Relaxed structures: Pn-3m SiC2N4(110) on Pm-3m KTaO3(110)

1 cell of SiC2N4(110) on 3 of KTaO3(110), with [001] along [1-11]; the film is strained by +3.9% and +3.9% in the plane and −6.2% along its normal. The learned potential PET-MAD placed the film on the substrate, for up to three pairs of terminations. DFT then relaxed up to 6 Å on each side of the interface, with the rest of the substrate held and the rest of the film rigid, and the same atoms of each slab alone.

The interface (C16K21N32O63Si8Ta21), relaxed in r2SCAN+rVV10:
161
Lattice="3.982 5.6315 0 -7.9641 5.6315 0 0 0 50.4" pbc="T T F"
O -1.989 3.974 7.379
O 1.993 3.974 7.379
O -1.989 9.606 7.379
K -3.984 5.551 8.145
K -0.002 5.551 8.145
K -3.984 11.183 8.145
O 0 2.581 8.734
O -3.982 8.213 8.734
O 0 8.213 8.734
Ta -1.999 2.902 8.814
Ta 1.983 2.902 8.814
Ta -1.999 8.534 8.814
O -5.972 6.767 9.929
O -1.99 6.767 9.929
O 1.992 6.767 9.929
O -1.994 4.091 10.217
O 1.988 4.091 10.217
O -1.994 9.723 10.217
O -3.982 5.622 11.54
O 0 5.622 11.54
Ta -5.974 5.68 11.502
Ta -1.992 5.68 11.502
Ta 1.99 5.68 11.502
O -3.982 11.254 11.54
K -3.984 2.818 11.556
K -0.002 2.818 11.556
K -3.984 8.449 11.556
O -1.991 1.408 12.917
O -5.973 4.224 12.917
O -1.991 4.224 12.917
O 1.991 4.224 12.917
O -5.973 7.039 12.917
O -1.991 7.039 12.917
K 0 0 14.325
O -3.982 2.816 14.325
Ta -1.991 2.816 14.325
O 0 2.816 14.325
Ta 1.991 2.816 14.325
K -3.982 5.631 14.325
K 0 5.631 14.325
O -3.982 8.447 14.325
Ta -1.991 8.447 14.325
O -1.991 1.408 15.733
O -5.973 4.224 15.733
O -1.991 4.224 15.733
O 1.991 4.224 15.733
O -5.973 7.039 15.733
O -1.991 7.039 15.733
O 0 0 17.141
K -3.982 2.816 17.141
K 0 2.816 17.141
Ta -5.973 5.631 17.141
O -3.982 5.631 17.141
Ta -1.991 5.631 17.141
O 0 5.631 17.141
Ta 1.991 5.631 17.141
K -3.982 8.447 17.141
O -1.991 1.408 18.549
O -5.973 4.224 18.549
O -1.991 4.224 18.549
O 1.991 4.224 18.549
O -5.973 7.039 18.549
O -1.991 7.039 18.549
K 0 0 19.957
O -3.982 2.816 19.957
Ta -1.991 2.816 19.957
O 0 2.816 19.957
Ta 1.991 2.816 19.957
K -3.982 5.631 19.957
K 0 5.631 19.957
O -3.982 8.447 19.957
Ta -1.991 8.447 19.957
O -1.984 4.179 21.348
O -2.006 9.859 21.315
O 1.999 4.187 21.405
O -5.98 7.037 21.391
O -1.986 7.046 21.372
O 1.99 7.027 21.425
K -0.014 2.804 22.711
O -3.981 5.566 22.718
Ta -5.972 5.574 22.755
O 0.005 5.602 22.758
Ta -1.999 5.704 22.793
Ta 1.994 5.66 22.786
K -3.984 8.417 22.761
K -0.015 8.438 22.757
O -3.986 11.242 22.77
O -2.001 9.718 24.009
O -1.914 4.177 24.15
O 1.908 4.115 24.228
O -2.033 6.92 24.213
O -5.856 6.846 24.288
O 1.96 6.77 24.376
Ta -6.028 8.351 25.405
O 0.039 2.488 25.54
Ta -2.055 2.868 25.455
O -0.012 8.396 25.493
O -4.019 8.362 25.619
Ta -2.072 8.664 25.628
K -0.112 5.561 25.801
K -3.789 5.612 26.134
O -6.017 4.433 26.741
O -1.851 3.726 27.009
N -1.886 7.195 27.241
O 1.949 3.299 27.329
K 3.767 5.559 27.33
C -0.957 7.47 27.955
N 0.076 7.692 28.592
Si 1.892 2.743 28.836
N -5.282 6.88 28.934
C -4.641 5.874 29.134
N 0.292 2.445 29.332
N -3.979 4.877 29.254
C -0.801 2.881 29.634
Si -3.536 3.296 29.693
N 2.653 3.924 29.796
N -1.877 3.246 30.029
C 2.782 4.669 30.742
N -0.424 8.566 31.131
C -1.256 7.727 31.396
N 2.933 5.471 31.623
N -2.122 6.917 31.655
Si -0.511 0.633 33.018
N -1.169 2.199 33.019
C -1.57 3.337 33.014
N -1.962 4.481 33.013
Si -2.634 6.042 33.016
N -4.351 6.081 33.028
N -6.762 6.22 33.017
C -5.555 6.151 33.024
N 2.862 5.477 34.378
N -1.997 6.825 34.366
C 2.422 4.743 35.222
C -1.551 7.554 35.213
N 1.959 4.005 36.058
N -1.129 8.297 36.064
Si 1.348 3.226 37.421
C -1.573 3.335 37.429
N -0.369 3.265 37.434
Si -4.493 3.448 37.424
N -2.78 3.404 37.422
N -5.151 5.015 37.425
C -5.552 6.153 37.419
N -5.944 7.297 37.418
N 1.985 4.009 38.771
N -1.12 8.292 38.783
C 2.027 5.138 39.216
C -1.849 7.64 39.449
N 2.08 6.267 39.663
N -2.519 6.917 40.181
Si -3.83 6.166 40.813
N -5.289 6.851 40.782
C -6.501 7.039 40.929
N 0.3 1.654 40.957
Si -1.366 1.219 41.213
N -2.166 2.746 41.371
C -2.847 3.708 41.447
N -3.617 4.694 41.538
N 2.304 5.834 42.476
C 2.42 4.57 42.693
N -5.459 9.041 42.979
